Relaxed surfaces of SnTe7La6 (P-1)

Miller indices refer to the conventional cell with roughly a = 8.0 Å, b = 8.0 Å, c = 9.2 Å, alpha = 89.8°, beta = 107.0°, gamma = 99.7°. A slab's termination, or an adsorbate's site, needn't be the most stable one. Unless it was free, the lattice is the bulk crystal's, which may come from another functional.

A (120) slab (18 La, 3 Sn and 21 Te atoms), relaxed in RPBE:
42
Lattice="9.4118 0 0 4.5125 18.7589 0 0 0 22.5116" pbc="T T F"
Te 2.199 2.579 7.38
Te 2.292 7.024 7.472
Te 11.963 16.476 7.933
La 0.2 0.052 8.011
Te 7.163 2.44 7.977
Sn 6.984 6.967 7.989
Te 6.844 11.523 7.981
Te 11.783 11.503 8.039
Te 6.77 16.426 7.977
La 4.657 4.615 8.052
La 9.426 4.762 8.126
La 4.628 9.184 8.13
La 9.265 9.322 8.056
La 4.621 14.056 8.081
La 11.626 16.293 11.121
Te 4.751 4.616 11.197
Te 9.28 9.416 11.186
La 6.999 16.313 11.162
Te 4.568 18.715 11.187
La 7.042 2.285 11.251
Te 9.35 4.657 11.314
La 7.058 6.988 11.26
Te 4.633 9.318 11.325
La 11.614 11.719 11.349
Sn 4.601 14.016 11.256
Te 9.307 14.016 11.256
Te 9.333 18.616 11.326
La 6.987 11.739 11.39
La 0.061 0.09 14.382
La 4.674 4.511 14.385
La 4.58 13.977 14.43
Sn 7.117 2.306 14.523
La 9.444 4.658 14.46
Te 6.938 6.833 14.535
La 4.488 9.221 14.5
Te 11.843 11.606 14.534
Te 6.831 16.529 14.473
Te 11.769 16.509 14.531
La 9.348 18.71 14.456
Te 6.65 11.556 14.578
Te 2.397 2.25 15.04
Te 2.49 6.695 15.132

A (120) slab with H added as an adsorbate (1 H, 18 La, 3 Sn and 21 Te atoms), relaxed in RPBE with the first 28 atoms held:
43
Lattice="9.4118 0 0 4.5125 18.7589 0 0 0 22.5116" pbc="T T F"
Te 2.199 2.579 6.13
Te 2.292 7.024 6.222
Te 7.163 2.44 6.727
Sn 6.984 6.967 6.739
Te 6.844 11.523 6.731
Te 6.77 16.426 6.727
Te 11.963 16.476 6.683
La 0.2 0.052 6.761
La 4.657 4.615 6.802
La 9.265 9.322 6.806
Te 11.783 11.503 6.789
La 4.621 14.056 6.831
La 9.426 4.762 6.876
La 4.628 9.184 6.88
Te 4.751 4.616 9.947
Te 9.28 9.416 9.936
La 6.999 16.313 9.912
La 11.626 16.293 9.871
Te 4.568 18.715 9.937
La 7.042 2.285 10.001
La 7.058 6.988 10.01
Sn 4.601 14.016 10.006
Te 9.307 14.016 10.006
Te 9.35 4.657 10.064
Te 4.633 9.318 10.075
La 6.987 11.739 10.14
La 11.614 11.719 10.099
Te 9.333 18.616 10.076
La 9.421 0.078 13.129
La 4.578 4.551 13.123
La 9.539 4.701 13.211
La 4.532 9.252 13.244
La 4.587 13.98 13.164
Te 11.74 16.464 13.249
Te 6.825 16.572 13.24
La 9.337 18.717 13.199
Sn 7.104 2.47 13.345
Te 6.934 6.79 13.277
Te 6.677 11.576 13.34
Te 11.864 11.605 13.289
Te 2.366 2.26 13.778
Te 2.475 6.761 13.941
H 7.131 0.706 14.005

A (120) slab with H added as an adsorbate (1 H, 18 La, 3 Sn and 21 Te atoms, net moment 1 μB), relaxed in RPBE with the first 28 atoms held:
43
Lattice="9.4118 0 0 4.5125 18.7589 0 0 0 22.5116" pbc="T T F"
Te 2.199 2.579 6.13
Te 2.292 7.024 6.222
Te 7.163 2.44 6.727
Sn 6.984 6.967 6.739
Te 6.844 11.523 6.731
Te 6.77 16.426 6.727
Te 11.963 16.476 6.683
La 0.2 0.052 6.761
La 4.657 4.615 6.802
La 9.265 9.322 6.806
Te 11.783 11.503 6.789
La 4.621 14.056 6.831
La 9.426 4.762 6.876
La 4.628 9.184 6.88
Te 4.751 4.616 9.947
Te 9.28 9.416 9.936
La 6.999 16.313 9.912
La 11.626 16.293 9.871
Te 4.568 18.715 9.937
La 7.042 2.285 10.001
La 7.058 6.988 10.01
Sn 4.601 14.016 10.006
Te 9.307 14.016 10.006
Te 9.35 4.657 10.064
Te 4.633 9.318 10.075
La 6.987 11.739 10.14
La 11.614 11.719 10.099
Te 9.333 18.616 10.076
H 2.348 4.646 12.282
La 0.127 0.148 13.121
La 4.401 4.623 13.136
La 9.808 4.802 13.22
Te 6.9 6.802 13.225
La 4.575 13.99 13.179
Te 6.847 16.553 13.19
La 9.326 18.748 13.206
Sn 7.149 2.42 13.259
La 4.555 9.236 13.293
Te 6.676 11.621 13.336
Te 11.871 11.628 13.27
Te 11.803 16.611 13.329
Te 2.449 2.143 14.146
Te 2.57 6.906 14.387

A (120) slab with H added as an adsorbate (1 H, 18 La, 3 Sn and 21 Te atoms), relaxed in RPBE with the first 28 atoms held:
43
Lattice="9.4118 0 0 4.5125 18.7589 0 0 0 22.5116" pbc="T T F"
Te 2.199 2.579 6.13
Te 2.292 7.024 6.222
Te 7.163 2.44 6.727
Sn 6.984 6.967 6.739
Te 6.844 11.523 6.731
Te 6.77 16.426 6.727
Te 11.963 16.476 6.683
La 0.2 0.052 6.761
La 4.657 4.615 6.802
La 9.265 9.322 6.806
Te 11.783 11.503 6.789
La 4.621 14.056 6.831
La 9.426 4.762 6.876
La 4.628 9.184 6.88
Te 4.751 4.616 9.947
Te 9.28 9.416 9.936
La 6.999 16.313 9.912
La 11.626 16.293 9.871
Te 4.568 18.715 9.937
La 7.042 2.285 10.001
La 7.058 6.988 10.01
Sn 4.601 14.016 10.006
Te 9.307 14.016 10.006
Te 9.35 4.657 10.064
Te 4.633 9.318 10.075
La 6.987 11.739 10.14
La 11.614 11.719 10.099
Te 9.333 18.616 10.076
La 0.039 0.082 13.11
La 4.646 4.419 13.111
La 4.513 14.226 13.139
La 9.402 4.566 13.196
La 4.397 8.894 13.214
La 9.299 18.73 13.188
Sn 7.095 2.284 13.276
Te 6.902 6.791 13.3
Te 12.109 11.57 13.306
Te 6.831 16.507 13.251
Te 11.705 16.52 13.307
Te 6.476 11.522 13.524
Te 2.356 2.218 13.811
H 8.141 11.469 13.801
Te 2.434 6.593 13.986

A (120) slab with H added as an adsorbate (1 H, 18 La, 3 Sn and 21 Te atoms), relaxed in RPBE with the first 28 atoms held:
43
Lattice="9.4118 0 0 4.5125 18.7589 0 0 0 22.5116" pbc="T T F"
Te 2.199 2.579 6.13
Te 2.292 7.024 6.222
Te 7.163 2.44 6.727
Sn 6.984 6.967 6.739
Te 6.844 11.523 6.731
Te 6.77 16.426 6.727
Te 11.963 16.476 6.683
La 0.2 0.052 6.761
La 4.657 4.615 6.802
La 9.265 9.322 6.806
Te 11.783 11.503 6.789
La 4.621 14.056 6.831
La 9.426 4.762 6.876
La 4.628 9.184 6.88
Te 4.751 4.616 9.947
Te 9.28 9.416 9.936
La 6.999 16.313 9.912
La 11.626 16.293 9.871
Te 4.568 18.715 9.937
La 7.042 2.285 10.001
La 7.058 6.988 10.01
Sn 4.601 14.016 10.006
Te 9.307 14.016 10.006
Te 9.35 4.657 10.064
Te 4.633 9.318 10.075
La 6.987 11.739 10.14
La 11.614 11.719 10.099
Te 9.333 18.616 10.076
La 0.049 0.088 13.11
La 4.659 4.449 13.112
La 4.547 14.174 13.135
La 9.416 4.592 13.195
La 4.444 8.985 13.22
Te 6.832 16.511 13.245
La 9.317 18.731 13.188
Sn 7.107 2.297 13.273
Te 6.911 6.817 13.299
Te 11.734 16.509 13.299
H 4.801 11.585 13.415
Te 11.95 11.583 13.358
Te 6.643 11.545 13.498
Te 2.372 2.236 13.805
Te 2.465 6.654 13.928
